Relaxed structures from a DFT study of S on Si's site at the single Shockley stacking fault (4,2) on (0001) in SiC (P63mc)

They can include metastable forms and reference structures, such as a clean host or a free molecule. Learned potentials proposed many of the starting structures, and made any amorphous part.

A guest at one site (C144SSi143), relaxed in r2SCAN:
288
Lattice="9.2357 -5.3322 0 0 10.6644 0 -1.5393 -0.8887 30.214" pbc="T T T"
Si 4.617 -2.666 0.001
Si 7.696 -2.667 0.001
Si -0.001 0 0.001
Si 3.078 0 0.001
Si 6.156 0 0.001
Si 1.539 2.666 0.001
Si 4.617 2.666 0.001
Si 7.696 2.666 0.001
Si -0.001 5.332 0.001
Si 3.078 5.332 0.001
Si 6.156 5.332 0.001
Si 1.538 7.998 0.001
C 4.619 -2.666 1.895
C 7.697 -2.666 1.895
C 0.001 0 1.895
C 3.079 0 1.895
C 6.158 0 1.895
C 1.54 2.667 1.895
C 4.619 2.667 1.895
C 7.697 2.666 1.895
C 0.001 5.333 1.895
C 3.08 5.333 1.895
C 6.158 5.333 1.895
C 1.54 7.999 1.895
Si 6.158 -3.554 2.521
Si 1.541 -0.888 2.521
Si 4.619 -0.888 2.521
Si 7.698 -0.888 2.521
Si 0.001 1.778 2.521
Si 3.08 1.778 2.521
Si 6.159 1.778 2.521
Si 1.541 4.444 2.521
Si 4.619 4.444 2.521
Si 7.698 4.444 2.521
Si 0.001 7.11 2.521
Si 3.08 7.11 2.521
C 6.16 -3.553 4.409
C 1.542 -0.887 4.409
C 4.621 -0.887 4.409
C 7.699 -0.887 4.409
C 0.003 1.779 4.409
C 3.082 1.779 4.409
C 6.161 1.779 4.41
C 1.543 4.445 4.409
C 4.621 4.445 4.41
C 7.7 4.445 4.409
C 0.003 7.111 4.409
C 3.082 7.111 4.409
Si 7.7 -4.442 5.036
Si 3.082 -1.776 5.037
Si 6.16 -1.776 5.037
Si 1.543 0.891 5.037
Si 4.622 0.891 5.037
Si 7.7 0.89 5.038
Si 0.004 3.556 5.037
Si 3.083 3.556 5.037
Si 6.161 3.557 5.037
Si 1.543 6.222 5.037
Si 4.621 6.223 5.038
Si 0.003 8.888 5.036
C 7.701 -4.441 6.925
C 3.084 -1.775 6.925
C 6.162 -1.775 6.926
C 1.545 0.892 6.925
C 4.624 0.892 6.926
C 7.702 0.891 6.926
C 0.005 3.557 6.925
C 3.085 3.557 6.926
C 6.163 3.558 6.926
C 1.544 6.223 6.926
C 4.623 6.224 6.926
C 0.005 8.889 6.925
Si 4.622 -2.662 7.56
Si 7.702 -2.663 7.557
Si 0.006 0.003 7.555
Si 3.085 0.003 7.557
Si 6.163 0.003 7.559
Si 1.546 2.67 7.557
Si 4.625 2.67 7.56
Si 7.702 2.669 7.558
Si 0.006 5.334 7.56
Si 3.084 5.335 7.559
Si 6.162 5.335 7.558
Si 1.545 8.001 7.557
C 4.623 -2.66 9.455
C 7.703 -2.662 9.452
C 0.008 0.004 9.45
C 3.088 0.005 9.451
C 6.165 0.004 9.452
C 1.549 2.671 9.451
C 4.63 2.673 9.457
C 7.705 2.669 9.454
C 0.008 5.333 9.455
C 3.086 5.337 9.452
C 6.164 5.337 9.454
C 1.547 8.002 9.452
Si 7.703 -4.438 10.071
Si 3.082 -1.771 10.08
Si 6.163 -1.773 10.079
Si 1.549 0.894 10.069
Si 4.628 0.894 10.079
Si 7.705 0.89 10.079
Si 0.008 3.554 10.08
Si 3.089 3.56 10.079
Si 6.169 3.561 10.083
Si 1.547 6.223 10.079
Si 4.623 6.227 10.079
Si 0.008 8.89 10.071
C 7.702 -4.439 11.965
C 3.077 -1.769 11.978
C 6.161 -1.774 11.966
C 1.551 0.895 11.96
C 4.628 0.895 11.966
C 7.705 0.888 11.967
C 0.008 3.548 11.979
C 3.09 3.56 11.966
C 6.173 3.563 11.984
C 1.544 6.222 11.966
C 4.622 6.228 11.967
C 0.007 8.889 11.965
Si 6.156 -3.549 12.59
Si 1.534 -0.874 12.561
Si 4.623 -0.881 12.592
Si 7.7 -0.89 12.591
Si 0.01 1.764 12.561
Si 3.092 1.785 12.589
Si 6.169 1.777 12.593
Si 1.549 4.443 12.592
Si 4.624 4.453 12.593
Si 7.717 4.455 12.568
Si 0.005 7.105 12.59
Si 3.08 7.112 12.591
C 6.155 -3.55 14.48
C 4.609 -0.884 14.478
C 7.708 -0.906 14.477
C 1.493 -0.848 14.501
C 0.013 1.716 14.501
C 3.091 1.784 14.478
C 6.171 1.786 14.479
C 1.539 4.433 14.478
C 4.632 4.451 14.479
C 7.746 4.472 14.51
C 0.003 7.105 14.48
C 3.07 7.127 14.477
Si 4.609 -2.657 15.106
Si 7.672 -2.668 15.122
S -0.005 -0.004 15.084
Si 3.1 0.028 15.118
Si 6.159 -0.003 15.104
Si 7.709 2.639 15.122
Si 1.575 2.67 15.118
Si 4.631 2.673 15.107
Si 0.004 5.32 15.106
Si 3.077 5.335 15.104
Si 6.14 5.357 15.122
Si 1.525 7.977 15.122
C -0.009 -0.005 16.913
C 4.612 -2.667 16.992
C 7.691 -2.667 16.993
C 3.077 -0.001 16.991
C 6.154 -0.003 16.991
C 1.538 2.665 16.991
C 4.617 2.665 16.992
C 7.691 2.659 16.995
C -0.004 5.327 16.992
C 3.074 5.331 16.991
C 6.148 5.331 16.995
C 1.536 7.994 16.993
Si 7.662 -4.43 17.61
Si 3.075 -1.781 17.619
Si 6.146 -1.777 17.622
Si 1.56 0.901 17.606
Si 4.619 0.891 17.621
Si 7.692 0.877 17.624
Si -0.005 3.553 17.619
Si 3.081 3.555 17.621
Si 6.149 3.55 17.62
Si 1.534 6.211 17.622
Si 4.606 6.222 17.624
Si -0.006 8.85 17.61
C 7.694 -4.454 19.499
C 3.07 -1.783 19.512
C 6.148 -1.783 19.515
C 1.52 0.877 19.495
C 4.608 0.883 19.514
C 7.687 0.883 19.516
C 3.068 3.549 19.514
C 6.147 3.549 19.513
C -0.009 3.55 19.512
C 1.53 6.216 19.515
C 4.609 6.216 19.516
C -0.01 8.89 19.499
Si 4.61 -2.671 20.14
Si 7.689 -2.67 20.135
Si -0.01 -0.006 20.137
Si 3.069 -0.008 20.134
Si 6.148 -0.005 20.141
Si 1.528 2.662 20.133
Si 4.608 2.66 20.14
Si 7.685 2.661 20.136
Si -0.009 5.328 20.14
Si 3.069 5.327 20.141
Si 6.147 5.325 20.136
Si 1.533 7.994 20.135
C 4.61 -2.669 22.027
C 7.69 -2.672 22.023
C -0.007 -0.004 22.023
C 3.069 -0.002 22.022
C 6.15 -0.004 22.027
C 1.532 2.66 22.022
C 4.612 2.663 22.026
C 7.692 2.664 22.023
C -0.007 5.328 22.027
C 3.072 5.328 22.027
C 6.152 5.33 22.023
C 1.531 7.996 22.023
Si 6.15 -3.558 22.658
Si 1.533 -0.892 22.658
Si 4.61 -0.892 22.658
Si 7.69 -0.893 22.658
Si -0.006 1.773 22.658
Si 3.072 1.774 22.658
Si 6.151 1.774 22.658
Si 1.533 4.439 22.658
Si 4.612 4.44 22.658
Si 7.69 4.44 22.658
Si -0.006 7.106 22.658
Si 3.071 7.106 22.658
C 6.152 -3.557 24.551
C 1.534 -0.891 24.551
C 4.612 -0.891 24.551
C 7.691 -0.892 24.552
C -0.005 1.775 24.551
C 3.074 1.775 24.551
C 6.153 1.775 24.552
C 1.535 4.44 24.551
C 4.614 4.442 24.552
C 7.692 4.441 24.551
C -0.005 7.107 24.551
C 3.073 7.107 24.551
Si 4.613 -2.668 25.178
Si 7.692 -2.669 25.178
Si -0.004 -0.002 25.178
Si 3.074 -0.002 25.178
Si 6.152 -0.002 25.178
Si 1.535 2.663 25.178
Si 4.614 2.664 25.178
Si 7.692 2.664 25.178
Si -0.004 5.329 25.178
Si 3.074 5.33 25.178
Si 6.153 5.33 25.178
Si 1.534 7.996 25.178
C 4.615 -2.668 27.066
C 7.693 -2.668 27.066
C -0.003 -0.002 27.066
C 3.075 -0.001 27.066
C 6.154 -0.002 27.066
C 1.536 2.664 27.066
C 4.615 2.665 27.066
C 7.693 2.665 27.066
C -0.003 5.331 27.066
C 3.075 5.331 27.066
C 6.154 5.331 27.066
C 1.536 7.997 27.066
Si 7.694 -4.445 27.694
Si 3.076 -1.779 27.694
Si 6.154 -1.779 27.694
Si 1.537 0.887 27.694
Si 4.615 0.887 27.694
Si 7.694 0.887 27.694
Si -0.003 3.553 27.694
Si 3.076 3.553 27.694
Si 6.154 3.553 27.694
Si 1.537 6.22 27.694
Si 4.615 6.22 27.694
Si -0.003 8.886 27.694
C 7.695 -4.444 29.582
C 3.077 -1.778 29.582
C 6.156 -1.778 29.582
C 1.538 0.888 29.582
C 4.617 0.888 29.582
C 7.695 0.888 29.582
C -0.001 3.554 29.582
C 3.077 3.554 29.582
C 6.156 3.554 29.582
C 1.538 6.22 29.582
C 4.617 6.22 29.582
C -0.001 8.886 29.582

A guest at one site (C144SSi143), relaxed in r2SCAN:
288
Lattice="9.2357 -5.3322 0 0 10.6644 0 -1.5393 -0.8887 30.214" pbc="T T T"
Si 4.618 -2.667 0
Si 7.696 -2.666 0
Si 0 0 0
Si 3.078 0 0
Si 6.157 0 0
Si 1.539 2.666 0
Si 4.618 2.666 0
Si 7.696 2.666 0
Si 0 5.332 0
Si 3.078 5.332 0
Si 6.157 5.332 0
Si 1.539 7.998 0
C 4.619 -2.666 1.896
C 7.698 -2.666 1.896
C 0.002 0.001 1.896
C 3.08 0 1.895
C 6.158 0 1.896
C 1.54 2.667 1.895
C 4.619 2.667 1.895
C 7.698 2.667 1.896
C 0.001 5.333 1.896
C 3.08 5.333 1.896
C 6.159 5.333 1.896
C 1.541 7.999 1.896
Si 6.159 -3.554 2.521
Si 1.541 -0.888 2.519
Si 4.62 -0.888 2.519
Si 7.698 -0.888 2.52
Si 0.002 1.778 2.519
Si 3.08 1.778 2.519
Si 6.159 1.778 2.519
Si 1.541 4.444 2.519
Si 4.62 4.444 2.519
Si 7.698 4.444 2.52
Si 0.002 7.11 2.521
Si 3.08 7.11 2.52
C 6.161 -3.553 4.413
C 1.543 -0.887 4.41
C 4.621 -0.887 4.41
C 7.699 -0.887 4.411
C 0.003 1.779 4.41
C 3.082 1.779 4.409
C 6.161 1.779 4.41
C 1.542 4.445 4.41
C 4.621 4.445 4.41
C 7.701 4.446 4.411
C 0.003 7.112 4.413
C 3.082 7.111 4.411
Si 7.701 -4.442 5.038
Si 3.082 -1.776 5.035
Si 6.16 -1.775 5.037
Si 1.543 0.89 5.034
Si 4.622 0.89 5.033
Si 7.699 0.891 5.038
Si 0.003 3.557 5.035
Si 3.082 3.557 5.033
Si 6.162 3.557 5.035
Si 1.543 6.222 5.037
Si 4.621 6.222 5.038
Si 0.004 8.89 5.038
C 7.704 -4.44 6.93
C 3.084 -1.775 6.926
C 6.161 -1.773 6.929
C 1.545 0.892 6.926
C 4.623 0.892 6.924
C 7.7 0.892 6.929
C 0.005 3.558 6.926
C 3.084 3.557 6.924
C 6.164 3.559 6.925
C 1.545 6.222 6.929
C 4.623 6.222 6.929
C 0.007 8.892 6.93
Si 4.626 2.671 7.548
Si 4.623 -2.664 7.56
Si 7.701 -2.662 7.56
Si 0.009 0.005 7.562
Si 3.085 0.002 7.551
Si 6.16 0.005 7.56
Si 1.544 2.67 7.551
Si 7.704 2.671 7.56
Si 0.005 5.335 7.56
Si 3.085 5.332 7.56
Si 6.165 5.336 7.56
Si 1.546 8 7.56
C 4.631 2.673 9.447
C 4.625 -2.664 9.453
C 7.703 -2.657 9.453
C 0.018 0.01 9.47
C 3.088 0.003 9.452
C 6.157 0.011 9.466
C 1.547 2.672 9.452
C 7.708 2.674 9.452
C 0.005 5.337 9.453
C 3.088 5.326 9.466
C 6.17 5.338 9.452
C 1.55 7.999 9.453
Si 7.705 -4.433 10.083
Si 3.086 -1.781 10.081
Si 6.16 -1.773 10.081
Si 1.56 0.901 10.057
Si 4.614 0.905 10.052
Si 7.704 0.899 10.082
Si 3.091 3.544 10.052
Si 0.001 3.563 10.081
Si 6.174 3.564 10.08
Si 1.544 6.221 10.081
Si 4.63 6.222 10.082
Si 0.014 8.888 10.083
C 7.713 -4.434 11.964
C 3.084 -1.78 11.966
C 6.151 -1.758 11.962
C 1.589 0.917 11.995
C 4.576 0.932 11.988
C 7.691 0.896 11.962
C 3.096 3.497 11.988
C 0.001 3.561 11.966
C 6.173 3.564 11.963
C 1.553 6.206 11.962
C 4.621 6.212 11.962
C 0.017 8.896 11.964
Si 6.159 -3.55 12.597
Si 1.555 -0.915 12.615
Si 4.608 -0.908 12.615
Si 7.691 -0.877 12.599
Si -0.015 1.804 12.615
S 3.077 1.776 12.585
Si 6.182 1.808 12.612
Si 1.518 4.444 12.615
Si 4.657 4.45 12.612
Si 7.713 4.453 12.599
Si 0.006 7.108 12.597
Si 3.086 7.099 12.599
C 3.075 1.775 14.397
C 6.157 -3.554 14.477
C 1.537 -0.894 14.481
C 4.62 -0.891 14.48
C 7.694 -0.887 14.478
C -0.005 1.778 14.481
C 6.161 1.779 14.478
C 1.539 4.446 14.48
C 4.621 4.446 14.478
C 7.699 4.445 14.478
C 0.001 7.109 14.477
C 3.079 7.107 14.478
Si 4.616 -2.674 15.106
Si 7.688 -2.663 15.108
Si -0.005 -0.003 15.106
Si 3.077 -0.038 15.094
Si 6.158 -0.001 15.105
Si 1.506 2.684 15.094
Si 4.646 2.682 15.09
Si 7.703 2.671 15.105
Si -0.007 5.334 15.106
Si 3.078 5.333 15.105
Si 6.164 5.335 15.105
Si 1.538 7.989 15.108
C 4.612 -2.669 16.99
C 7.69 -2.67 16.991
C -0.006 -0.004 16.989
C 3.072 0.007 16.973
C 6.151 -0.003 16.988
C 1.542 2.656 16.973
C 4.6 2.656 16.97
C 7.691 2.662 16.989
C -0.005 5.329 16.99
C 3.073 5.329 16.988
C 6.15 5.329 16.989
C 1.533 7.995 16.991
Si 7.69 -4.447 17.62
Si 3.072 -1.781 17.613
Si 6.151 -1.781 17.62
Si 1.531 0.884 17.615
Si 4.612 0.884 17.613
Si 7.69 0.885 17.62
Si -0.007 3.55 17.613
Si 3.072 3.552 17.613
Si 6.149 3.55 17.61
Si 1.533 6.217 17.62
Si 4.611 6.218 17.62
Si -0.007 8.883 17.62
C 7.688 -4.449 19.514
C 3.07 -1.779 19.509
C 6.149 -1.782 19.514
C 1.531 0.884 19.51
C 4.609 0.884 19.508
C 7.688 0.883 19.514
C -0.006 3.548 19.509
C 3.07 3.549 19.508
C 6.145 3.548 19.506
C 1.531 6.216 19.514
C 4.609 6.217 19.514
C -0.009 8.882 19.514
Si 4.61 -2.67 20.136
Si 7.689 -2.671 20.136
Si -0.008 -0.005 20.137
Si 3.071 -0.004 20.136
Si 6.149 -0.005 20.136
Si 1.532 2.661 20.136
Si 4.608 2.66 20.135
Si 7.687 2.661 20.135
Si -0.007 5.327 20.136
Si 3.071 5.327 20.136
Si 6.148 5.327 20.135
Si 1.531 7.995 20.136
C 4.611 -2.669 22.025
C 7.691 -2.669 22.025
C -0.005 -0.003 22.026
C 3.073 -0.003 22.025
C 6.151 -0.003 22.026
C 1.534 2.662 22.025
C 4.612 2.662 22.025
C 7.69 2.663 22.025
C -0.006 5.328 22.025
C 3.073 5.328 22.026
C 6.151 5.328 22.025
C 1.534 7.995 22.025
Si 6.152 -3.558 22.656
Si 1.534 -0.892 22.657
Si 4.612 -0.892 22.657
Si 7.691 -0.892 22.657
Si -0.005 1.774 22.657
Si 3.073 1.774 22.657
Si 6.151 1.774 22.657
Si 1.534 4.44 22.657
Si 4.612 4.44 22.657
Si 7.691 4.44 22.657
Si -0.006 7.106 22.656
Si 3.073 7.106 22.657
C 6.153 -3.557 24.552
C 1.536 -0.891 24.552
C 4.614 -0.891 24.552
C 7.692 -0.891 24.552
C -0.004 1.775 24.552
C 3.075 1.775 24.552
C 6.153 1.775 24.552
C 1.535 4.441 24.552
C 4.614 4.441 24.552
C 7.693 4.441 24.552
C -0.004 7.107 24.552
C 3.075 7.107 24.552
Si 4.614 -2.669 25.177
Si 7.693 -2.668 25.177
Si -0.004 -0.002 25.177
Si 3.075 -0.002 25.177
Si 6.153 -0.002 25.177
Si 1.536 2.664 25.177
Si 4.614 2.664 25.177
Si 7.693 2.664 25.177
Si -0.004 5.33 25.177
Si 3.075 5.33 25.177
Si 6.154 5.33 25.177
Si 1.536 7.996 25.177
C 4.616 -2.668 27.067
C 7.694 -2.668 27.067
C -0.002 -0.001 27.067
C 3.076 -0.001 27.067
C 6.155 -0.001 27.067
C 1.537 2.665 27.067
C 4.616 2.665 27.067
C 7.694 2.665 27.067
C -0.002 5.331 27.067
C 3.076 5.331 27.067
C 6.155 5.331 27.067
C 1.537 7.997 27.067
Si 7.694 -4.445 27.693
Si 3.077 -1.779 27.693
Si 6.155 -1.779 27.693
Si 1.537 0.887 27.693
Si 4.616 0.887 27.693
Si 7.694 0.887 27.693
Si -0.002 3.554 27.693
Si 3.077 3.554 27.693
Si 6.155 3.553 27.693
Si 1.537 6.22 27.693
Si 4.616 6.22 27.693
Si -0.002 8.886 27.693
C 7.696 -4.444 29.583
C 3.078 -1.778 29.583
C 6.157 -1.778 29.583
C 1.539 0.888 29.583
C 4.618 0.888 29.583
C 7.696 0.888 29.583
C -0.001 3.554 29.583
C 3.078 3.554 29.583
C 6.157 3.554 29.583
C 1.539 6.22 29.583
C 4.618 6.22 29.583
C 0 8.886 29.583

A guest at one site (C144SSi143), relaxed in r2SCAN:
288
Lattice="9.2357 -5.3322 0 0 10.6644 0 -1.5393 -0.8887 30.214" pbc="T T T"
Si 7.655 -2.642 0.013
Si 6.164 0.011 -0.003
Si 1.57 2.65 0.009
Si 7.726 2.649 0.009
Si 4.621 2.665 0
Si 0.003 5.331 0
Si 3.073 5.321 -0.003
Si 6.116 5.357 0.013
S 8.747 -5.049 0.189
C 4.608 -2.66 1.888
C 7.678 -2.642 1.902
C -0.05 0.03 1.905
C 3.08 0.006 1.879
C 6.152 0.013 1.894
C 1.529 2.663 1.899
C 4.61 2.67 1.897
C 7.695 2.678 1.899
C -0.006 5.338 1.897
C 3.066 5.331 1.894
C 6.127 5.337 1.902
C 1.535 7.995 1.879
Si 6.14 -3.544 2.522
Si 1.553 -0.896 2.464
Si 4.611 -0.882 2.51
Si 7.685 -0.867 2.525
Si -0.026 1.832 2.548
Si 3.075 1.772 2.516
Si 6.147 1.783 2.52
Si 4.595 4.444 2.525
Si 7.637 4.44 2.548
Si 1.53 4.45 2.52
Si 0.004 7.117 2.516
Si 3.07 7.113 2.51
C 6.146 -3.548 4.409
C 1.518 -0.876 4.374
C 4.609 -0.882 4.402
C 7.687 -0.879 4.413
C -0.012 1.786 4.418
C 3.071 1.782 4.406
C 6.15 1.785 4.409
C 1.53 4.447 4.409
C 4.605 4.448 4.413
C 7.684 4.451 4.418
C -0.007 7.116 4.406
C 3.069 7.115 4.402
Si 7.681 -4.434 5.041
Si 3.065 -1.769 5.019
Si 6.146 -1.769 5.035
Si 1.533 0.892 5.028
Si 4.61 0.893 5.033
Si 7.689 0.898 5.037
Si -0.01 3.569 5.042
Si 3.068 3.558 5.037
Si 6.141 3.558 5.042
Si 1.532 6.227 5.033
Si 4.606 6.227 5.035
Si -0.006 8.892 5.028
C 7.688 -4.438 6.925
C 3.068 -1.77 6.912
C 6.149 -1.772 6.922
C 1.532 0.892 6.917
C 4.611 0.893 6.921
C 7.69 0.895 6.924
C -0.008 3.56 6.926
C 3.071 3.558 6.924
C 6.149 3.56 6.926
C 1.533 6.225 6.921
C 4.61 6.226 6.922
C -0.006 8.893 6.917
Si 4.609 -2.66 7.55
Si 7.688 -2.66 7.556
Si -0.006 0.004 7.553
Si 3.072 0.004 7.551
Si 6.151 0.005 7.554
Si 1.533 2.669 7.554
Si 4.61 2.669 7.556
Si 7.691 2.672 7.554
Si -0.006 5.338 7.556
Si 3.071 5.336 7.554
Si 6.149 5.338 7.556
Si 1.533 8.003 7.551
C 4.612 -2.662 9.445
C 7.692 -2.663 9.448
C -0.004 0.003 9.446
C 3.074 0.003 9.445
C 6.153 0.004 9.447
C 1.535 2.668 9.447
C 4.614 2.669 9.448
C 7.693 2.67 9.447
C -0.004 5.336 9.448
C 3.074 5.335 9.447
C 6.153 5.336 9.448
C 1.535 8.002 9.445
Si 7.693 -4.441 10.073
Si 3.074 -1.774 10.072
Si 6.152 -1.774 10.072
Si 1.536 0.891 10.072
Si 4.614 0.891 10.073
Si 7.693 0.892 10.073
Si -0.004 3.558 10.073
Si 3.075 3.557 10.073
Si 6.154 3.558 10.073
Si 1.536 6.224 10.073
Si 4.613 6.224 10.072
Si -0.003 8.89 10.073
C 7.696 -4.442 11.96
C 3.077 -1.776 11.96
C 6.156 -1.776 11.96
C 1.538 0.89 11.96
C 4.617 0.89 11.96
C 7.695 0.89 11.96
C -0.001 3.556 11.96
C 3.077 3.556 11.96
C 6.156 3.556 11.96
C 1.538 6.223 11.96
C 4.617 6.223 11.96
C -0.001 8.888 11.96
Si 6.157 -3.554 12.588
Si 1.539 -0.888 12.588
Si 4.617 -0.888 12.588
Si 7.696 -0.888 12.588
Si 0 1.778 12.588
Si 3.078 1.778 12.588
Si 6.156 1.778 12.588
Si 1.539 4.445 12.588
Si 4.617 4.445 12.588
Si 7.696 4.444 12.588
Si 0 7.111 12.588
Si 3.078 7.111 12.588
C 6.159 -3.555 14.476
C 1.541 -0.889 14.476
C 4.62 -0.889 14.476
C 7.698 -0.889 14.476
C 0.002 1.777 14.476
C 3.081 1.777 14.476
C 6.159 1.777 14.476
C 1.541 4.443 14.476
C 4.62 4.443 14.476
C 7.699 4.443 14.476
C 0.002 7.109 14.476
C 3.081 7.109 14.476
Si 4.62 -2.667 15.103
Si 7.699 -2.667 15.103
Si 0.003 -0.001 15.103
Si 3.081 -0.001 15.103
Si 6.16 -0.001 15.103
Si 1.542 2.665 15.103
Si 4.62 2.665 15.103
Si 7.699 2.665 15.103
Si 0.002 5.331 15.103
Si 3.081 5.331 15.103
Si 6.16 5.331 15.103
Si 1.542 7.998 15.103
C 4.623 -2.668 16.99
C 7.702 -2.668 16.99
C 0.005 -0.002 16.99
C 3.084 -0.002 16.991
C 6.162 -0.002 16.99
C 1.544 2.664 16.99
C 4.623 2.664 16.99
C 7.701 2.664 16.99
C 0.005 5.33 16.99
C 3.084 5.33 16.99
C 6.162 5.33 16.99
C 1.544 7.996 16.991
Si 7.702 -4.446 17.623
Si 3.084 -1.78 17.623
Si 6.163 -1.78 17.623
Si 1.545 0.886 17.623
Si 4.624 0.886 17.623
Si 7.702 0.886 17.623
Si 0.006 3.552 17.623
Si 3.084 3.552 17.623
Si 6.163 3.552 17.623
Si 1.545 6.218 17.623
Si 4.623 6.218 17.623
Si 0.005 8.885 17.623
C 7.705 -4.448 19.516
C 3.087 -1.781 19.516
C 6.166 -1.781 19.516
C 1.548 0.885 19.516
C 4.627 0.885 19.516
C 7.705 0.885 19.516
C 3.087 3.55 19.516
C 0.009 3.55 19.516
C 6.165 3.551 19.516
C 1.547 6.216 19.516
C 4.626 6.217 19.515
C 0.008 8.883 19.516
Si 4.627 -2.67 20.141
Si 7.705 -2.67 20.142
Si 0.009 -0.004 20.142
Si 3.087 -0.004 20.142
Si 6.166 -0.004 20.142
Si 1.548 2.661 20.142
Si 4.627 2.662 20.142
Si 7.705 2.662 20.142
Si 0.008 5.327 20.142
Si 3.087 5.327 20.141
Si 6.166 5.328 20.141
Si 1.548 7.994 20.141
C 4.63 -2.671 22.026
C 7.708 -2.672 22.029
C 0.011 -0.006 22.028
C 3.09 -0.005 22.028
C 6.169 -0.006 22.03
C 1.551 2.66 22.03
C 4.629 2.66 22.029
C 7.708 2.66 22.028
C 0.01 5.326 22.028
C 3.09 5.325 22.026
C 6.168 5.326 22.028
C 1.551 7.992 22.027
Si 6.169 -3.561 22.66
Si 1.552 -0.895 22.661
Si 4.629 -0.894 22.661
Si 7.708 -0.896 22.663
Si 0.012 1.771 22.663
Si 3.091 1.772 22.663
Si 6.169 1.772 22.663
Si 1.55 4.437 22.661
Si 4.63 4.437 22.66
Si 7.709 4.437 22.661
Si 0.012 7.103 22.661
Si 3.092 7.102 22.657
C 3.097 7.099 24.545
C 6.171 -3.563 24.554
C 1.556 -0.897 24.551
C 4.631 -0.895 24.554
C 7.709 -0.898 24.558
C 0.014 1.768 24.557
C 3.094 1.772 24.558
C 6.172 1.771 24.557
C 1.552 4.436 24.554
C 4.632 4.436 24.554
C 7.711 4.436 24.554
C 0.016 7.101 24.551
Si 4.631 -2.673 25.177
Si 7.71 -2.677 25.183
Si 0.017 -0.013 25.181
Si 3.092 -0.007 25.182
Si 6.17 -0.007 25.181
Si 1.552 2.66 25.181
Si 4.634 2.661 25.183
Si 7.717 2.658 25.181
Si 0.013 5.325 25.182
Si 3.092 5.325 25.177
Si 6.172 5.324 25.175
Si 1.56 7.987 25.176
C 1.564 7.985 27.045
C 4.633 -2.672 27.063
C 7.707 -2.68 27.081
C 0.018 -0.016 27.067
C 3.093 -0.004 27.07
C 6.17 -0.006 27.069
C 1.552 2.659 27.069
C 4.636 2.665 27.081
C 7.72 2.659 27.067
C 0.011 5.323 27.07
C 3.092 5.323 27.063
C 6.171 5.325 27.07
Si 7.72 -4.47 27.67
Si 3.089 -1.787 27.694
Si 6.165 -1.782 27.698
Si 1.549 0.88 27.697
Si 4.632 0.885 27.697
Si 7.709 0.885 27.697
Si 0.011 3.545 27.697
Si 6.192 3.548 27.67
Si 3.087 3.552 27.698
Si 1.553 6.217 27.694
Si 4.621 6.22 27.69
Si 0.031 8.87 27.733
C 0.107 8.826 29.543
C 7.671 -4.402 29.581
C 3.11 -1.768 29.582
C 6.158 -1.762 29.586
C 1.551 0.879 29.584
C 4.633 0.908 29.586
C 7.711 0.884 29.584
C -0.008 3.533 29.586
C 3.067 3.547 29.586
C 6.11 3.557 29.581
C 1.547 6.19 29.582
C 4.602 6.231 29.574
Si 3.066 -3.547 30.2
Si 1.527 -0.919 30.184
Si 0.02 7.137 30.184
